Relaxed structures: amorphous Fe76B16Ta8

A learned potential made each cell by melting and quenching, and DFT then relaxed it at 0 K.

A cell of the glass, with its volume free (16 B, 76 Fe and 8 Ta atoms), relaxed in r2SCAN:
100
Lattice="10.4236 0 0 0 10.4236 0 0 0 10.4236" pbc="T T T"
Fe 2.019 5.201 0.038
Fe 9.289 2.556 0.16
Fe 6.511 2.824 0.342
B 7.616 1.098 0.42
Fe 6.178 5.084 0.587
Fe 3.327 7.209 0.646
Fe 10.001 4.813 0.663
Fe 3.827 3.132 0.767
Fe 5.971 7.494 0.914
Fe 7.571 9.455 1.061
Fe 5.609 0.702 1.157
Fe 0.557 6.984 1.337
B 0.56 9.414 1.324
Fe 9.486 0.504 1.533
Fe 0.861 2.786 1.537
Fe 8.281 6.631 1.486
Fe 3.864 9.498 1.492
Fe 1.823 0.566 1.737
B 1.229 4.875 1.82
Fe 4.273 5.434 1.783
Fe 8.122 4.124 2.018
B 5.821 9.187 2.07
Fe 3.779 1.566 2.428
Fe 7.485 1.725 2.37
Fe 9.484 8.525 2.574
Fe 1.96 8.561 2.604
Fe 5.555 3.314 2.756
Fe 2.749 3.816 2.835
Fe 2.348 6.182 2.858
Fe 4.478 7.833 3.069
Ta 6.346 5.783 3.288
Fe 0.035 4.649 3.359
Fe 7.114 8.243 3.447
Fe 9.516 2.253 3.459
Fe 0.39 10.268 3.492
Fe 5.478 0.006 3.61
Fe 8.832 6.35 3.715
Fe 8.285 10.364 3.842
Fe 2.988 10.374 3.964
Fe 1.528 2.261 4.085
Fe 0.6 7.126 4.148
Fe 4.023 5.221 4.424
Fe 4.062 2.407 4.636
Fe 8.131 4.125 4.65
Fe 2.799 7.601 4.827
Ta 6.861 1.786 4.879
B 4.378 9.056 4.895
B 10.394 3.48 5.051
Fe 1.747 4.968 5.191
Fe 5.106 7.11 5.336
Ta 9.395 8.57 5.36
Fe 5.817 4.226 5.58
Fe 7.408 6.76 5.685
Fe 6.394 9.348 5.677
Ta 10.354 0.975 5.761
B 2.407 1.397 5.81
Fe 1.712 9.535 5.754
Fe 9.877 5.528 5.905
Fe 4.257 0.435 6.038
B 3.121 6.405 6.399
Fe 9.071 2.944 6.545
Fe 1.13 7.171 6.725
Fe 1.14 3.113 6.766
B 7.081 3.192 6.775
B 7.773 8.465 6.927
Ta 3.732 3.195 7.024
Fe 3.784 8.697 6.998
Fe 8.089 0.224 7.068
Fe 5.977 1.545 7.208
Fe 7.793 5.027 7.169
Fe 4.754 5.636 7.267
B 5.682 9.771 7.63
Fe 6.025 7.545 7.712
Fe 2.245 0.752 7.819
Fe 2.088 5.095 7.797
Fe 9.041 7.147 7.853
Ta 0.198 9.389 7.949
B 4.308 0.279 8.222
Fe 10.186 1.746 8.224
Fe 6.081 4.055 8.505
Ta 9.929 4.625 8.575
Fe 3.278 7.017 8.594
Fe 7.797 2.431 8.68
Fe 7.488 8.953 8.856
Fe 4.625 2.267 9.176
Fe 0.833 6.96 9.224
Fe 6.246 0.472 9.335
Fe 7.346 6.146 9.289
Fe 8.829 0.305 9.473
Ta 1.84 2.856 9.457
Fe 4.066 4.739 9.504
B 5.172 6.54 9.498
Fe 4.727 8.83 9.456
B 9.363 6.58 10.021
Fe 0.728 0.545 10.051
B 7.962 4.223 10.091
Fe 3.353 0.603 10.166
Fe 2 8.927 10.153
B 7.958 7.73 10.312
Fe 9.746 8.661 10.356

A cell of the glass, with its volume free (16 B, 76 Fe and 8 Ta atoms), relaxed in r2SCAN:
100
Lattice="10.4065 0 0 0 10.4065 0 0 0 10.4065" pbc="T T T"
Ta 2.282 1.476 0.005
Fe 10.179 0.694 0.331
Fe 0.367 3.052 0.293
Ta 4.753 7.95 0.265
Fe 7.803 0.469 0.376
Fe 4.816 1.579 0.408
Fe 2.229 8.858 0.356
B 0.13 9.047 0.494
Ta 8.91 6.83 0.733
Fe 4.256 5.473 0.771
Fe 8.349 2.776 0.955
Fe 7.165 8.705 0.956
B 3.588 10.221 1.032
B 7.89 4.755 1.338
B 6.588 1.868 1.426
Fe 5.942 3.887 1.531
Fe 3.512 3.334 1.58
B 2.925 7.145 1.643
Fe 5.516 10.303 1.71
Fe 6.523 6.361 1.799
Fe 0.786 7.411 1.86
Fe 2.002 5.212 2.007
Fe 9.983 4.378 2.051
Fe 9.348 9.318 2.139
Fe 1.377 10.132 2.194
Fe 9.615 1.58 2.509
Fe 1.39 2.569 2.511
Fe 3.709 8.877 2.621
B 7.84 7.687 2.745
Fe 7.459 0.547 2.783
Fe 3.373 1.119 2.821
Fe 5.979 8.429 3.042
Fe 5.506 2.176 3.221
Fe 7.704 3.264 3.2
Ta 4.439 6.11 3.172
B 9.445 7.461 3.225
Fe 8.34 5.597 3.294
B 1.387 4.242 3.714
Fe 2.291 7.396 3.761
B 6.073 4.478 3.936
Fe 0.25 5.924 3.908
Fe 3.792 3.711 4.064
Fe 9.876 3.331 4.326
Fe 8.202 9.137 4.272
Ta 0.569 0.737 4.411
Fe 6.742 6.747 4.518
Fe 0.34 8.573 4.483
Ta 5.479 10.347 4.529
Fe 2.842 9.809 4.557
Ta 8.11 1.491 5.073
Fe 1.757 2.878 5.218
Fe 2.476 5.434 5.241
Fe 4.62 7.808 5.199
Fe 7.725 4.518 5.464
Fe 3.769 1.637 5.598
Fe 5.85 2.954 5.558
B 0.862 6.775 5.617
Fe 8.997 7.08 5.584
Fe 5.159 5.374 5.761
Fe 10.315 4.884 6.148
Fe 2.471 7.95 6.105
Ta 9.445 9.829 6.518
Fe 6.921 8.991 6.607
Fe 1.738 10.15 6.645
Fe 0.025 1.997 6.718
B 3.637 6.41 6.787
Fe 3.666 3.943 6.939
Fe 4.274 10.026 6.862
Fe 6.428 1.041 7.017
B 1.553 3.843 7.018
Fe 7.013 6.371 7.132
Fe 0.287 7.89 7.236
Fe 8.252 2.818 7.36
B 8.51 4.818 7.423
B 8.48 7.904 7.509
Fe 1.685 5.906 7.747
Fe 4.97 7.943 7.69
Fe 2.163 1.883 7.762
Fe 6.257 4.097 7.786
Fe 4.547 1.835 8.18
Fe 0.001 3.828 8.332
Fe 8.534 0.698 8.39
Fe 9.334 6.327 8.419
Fe 2.714 8.094 8.413
Fe 4.453 5.806 8.583
Fe 0.814 10.058 8.816
B 0.257 1.701 8.91
Fe 6.992 7.61 9.145
Fe 6.111 10.022 9.052
Fe 2.292 3.993 9.203
Fe 3.659 10.127 9.215
Fe 8.934 8.972 9.329
Fe 6.772 2.332 9.472
B 9.11 2.341 9.509
Fe 8.51 4.403 9.617
Fe 0.594 7.588 9.566
Fe 4.586 3.662 9.682
Fe 6.472 5.411 10.015
Fe 2.483 6.399 10.174
Fe 0.421 5.347 10.268

A cell of the glass, with its volume free (16 B, 76 Fe and 8 Ta atoms), relaxed in r2SCAN:
100
Lattice="10.4301 0 0 0 10.4301 0 0 0 10.4301" pbc="T T T"
Ta 4.313 7.244 0.099
Fe 2.592 9.71 0.135
Fe 10.082 2.547 0.205
Fe 1.973 3.355 0.194
Fe 1.51 7.293 0.375
Fe 6.519 3.755 0.592
Fe 8.681 4.615 0.584
B 10.012 0.359 0.663
B 6.728 10.359 0.815
Fe 8.606 9.295 1.137
Fe 8.064 1.733 1.224
Ta 4.24 2.946 1.423
Fe 7.478 6.656 1.389
Fe 9.808 7.011 1.358
Fe 2.929 5.449 1.642
Fe 2.219 1.131 1.659
Fe 0.595 4.759 1.701
Fe 5.34 5.584 1.71
Fe 4.743 0.364 1.902
Fe 5.987 8.58 1.891
Fe 0.718 9.361 1.918
B 0.683 2.638 2.046
Fe 3.249 8.613 2.096
B 9.421 3.233 2.203
Fe 9.9 0.973 2.604
Fe 6.239 2.247 2.629
Fe 1.287 7.104 2.79
Fe 2.372 3.247 2.929
Fe 7.391 10.352 2.93
Fe 7.521 4.405 2.991
B 3.131 0.037 3.3
Fe 9.248 8.36 3.397
Fe 9.631 5.654 3.493
Fe 6.395 6.74 3.575
Fe 4.616 4.579 3.838
Fe 3.616 6.879 3.824
Fe 4.152 1.833 3.916
Fe 8.34 2.261 3.899
Fe 1.866 5.16 4.028
Fe 4.768 9.117 4.019
B 0.085 9.908 4.044
Fe 1.371 1.162 4.122
Fe 0.117 3.37 4.055
Fe 1.906 8.993 4.232
Fe 6.266 0.732 4.848
Fe 7.218 8.745 4.82
Fe 8.908 0.339 4.939
Fe 6.457 3.093 4.988
B 6.616 5.125 4.976
Fe 0.811 7.075 5.182
Fe 8.232 6.553 5.273
Fe 3.328 0.103 5.441
Fe 2.648 3.102 5.435
Fe 8.646 4.162 5.588
B 0.467 0.042 5.739
Fe 5.614 6.851 5.827
Fe 9.54 8.684 5.883
Fe 3.05 5.576 6.104
Fe 4.983 4.294 6.207
Fe 10.187 2.126 6.276
Ta 3.341 8.014 6.266
Fe 5.507 9.478 6.348
Ta 0.685 4.7 6.355
B 7.635 10.086 6.424
Ta 4.715 1.712 6.828
Fe 1.899 1.218 6.914
Ta 7.659 2.029 7.062
Fe 7.097 5.163 7.158
B 1.42 6.896 7.17
Fe 1.195 9.145 7.196
Fe 9.565 6.417 7.296
Fe 9.563 0.043 7.503
Fe 7.594 8.1 7.471
Fe 3.263 3.503 7.893
Fe 4.674 5.873 8.002
B 9.726 8.425 8.023
Fe 3.609 10.137 8.015
Fe 9.239 3.91 8.122
Fe 6.488 10.397 8.236
Fe 5.23 8.147 8.251
Fe 1.008 3.138 8.374
B 9.545 1.933 8.515
Fe 5.649 3.458 8.545
B 0.588 7.341 8.728
B 8.395 5.599 8.819
Fe 2.657 8.126 8.783
Ta 2.285 5.583 8.88
B 7.459 4.171 9.085
Ta 1.086 0.828 9.287
B 8.096 2.606 9.54
Fe 8.494 0.459 9.635
Fe 3.621 1.626 9.559
Fe 6.516 6.011 9.633
Fe 8.897 7.319 9.641
Fe 0.032 5.287 9.699
Fe 0.071 9.066 9.879
Fe 4.297 4.573 10.019
Fe 6.925 8.525 9.973
Fe 6.068 1.562 10.055
Fe 4.879 9.769 10.196

A cell of the glass, with its volume free (16 B, 76 Fe and 8 Ta atoms), relaxed in r2SCAN:
100
Lattice="10.4148 0 0 0 10.4148 0 0 0 10.4148" pbc="T T T"
Fe 6.668 1.315 0.149
Fe 0.41 6.342 0.159
Fe 6.457 4.985 0.347
Fe 8.263 9.327 0.517
Fe 8.522 5.968 0.749
B 4.021 3.31 0.789
Fe 3.316 9.554 0.791
Ta 1.744 3.566 0.875
Fe 4.718 7.309 0.877
Fe 5.854 9.525 0.984
Fe 4.347 1.249 1.135
B 10.317 2.131 1.09
B 1.393 7.67 1.318
Fe 5.925 3.074 1.591
Fe 2.356 5.839 1.604
Fe 8.333 2.601 1.744
B 7.646 0.524 1.772
Fe 1.836 1.058 1.774
Fe 9.649 7.952 1.79
Fe 6.84 7.179 2.027
Fe 9.722 0.258 2.109
Fe 10.005 4.689 2.122
Ta 4.607 5.16 2.528
Fe 1.253 9.232 2.47
Fe 7.339 4.861 2.706
Fe 3.13 7.799 2.663
Fe 5.929 1.02 3.01
Fe 3.717 2.663 2.988
Fe 7.567 9.282 3.037
Fe 0.298 2.368 3.141
Fe 0.739 6.734 3.207
Fe 5.264 8.48 3.242
Fe 3.497 10.34 3.526
Fe 1.606 4.403 3.746
Fe 8.624 6.64 3.714
Fe 8.238 1.06 3.884
Fe 0.984 0.243 4.081
Fe 6.288 3.284 4.087
Fe 8.867 3.503 4.055
Fe 9.632 8.877 4.219
B 10.034 5.155 4.261
Fe 2.967 6.2 4.528
Fe 5.768 5.919 4.689
Fe 1.815 8.409 4.69
Fe 2.172 2.29 4.847
Fe 4.012 4.037 5.008
Fe 6.972 7.959 5.072
Fe 5.686 10.075 5.102
B 6.627 1.482 5.157
Fe 4.575 1.732 5.24
Fe 0.292 6.482 5.678
Fe 8.231 5.308 5.754
Ta 4.206 8.15 5.796
Ta 10.1 1.149 5.854
Fe 10.375 3.829 5.935
Fe 2.53 0.194 6.01
Fe 8.063 2.498 6.12
Fe 7.876 10.132 6.098
B 4.187 5.817 6.247
Fe 0.194 9.128 6.327
Fe 2.136 4.441 6.43
B 2.09 8.744 6.741
B 1.467 2.341 6.756
Ta 6.041 3.848 6.763
B 4.441 0.105 6.913
Fe 6.153 6.432 7.049
Fe 2.329 6.727 7.014
Ta 8.529 7.67 7.066
Fe 6.182 1.225 7.277
B 8.699 4.007 7.352
Fe 3.57 2.056 7.518
Fe 5.801 8.929 7.507
B 8.294 1.106 7.707
Fe 3.955 4.603 7.903
Fe 10.262 5.457 7.932
Fe 9.876 2.415 8.031
Fe 1.21 0.662 8.116
Fe 9.543 9.958 8.231
Fe 0.852 7.938 8.33
Fe 3.113 9.447 8.335
Fe 4.296 6.962 8.385
Fe 1.529 3.257 8.555
Fe 7.893 5.375 8.595
Fe 7.568 2.84 8.819
B 5.766 5.213 8.801
Fe 7.296 10.053 8.876
Fe 4.903 0.31 9.22
Fe 2.043 5.418 9.155
Fe 5.266 2.948 9.361
Fe 9.186 7.676 9.468
B 3.285 3.463 9.551
Ta 6.652 7.432 9.617
B 4.596 8.677 9.649
Fe 2.764 1.328 9.81
B 0.651 1.884 9.94
Fe 9.683 3.859 10.05
Fe 2.641 7.562 10.045
Fe 9.056 1.175 10.105
Fe 4.161 5.222 10.317
Ta 0.706 9.625 10.363
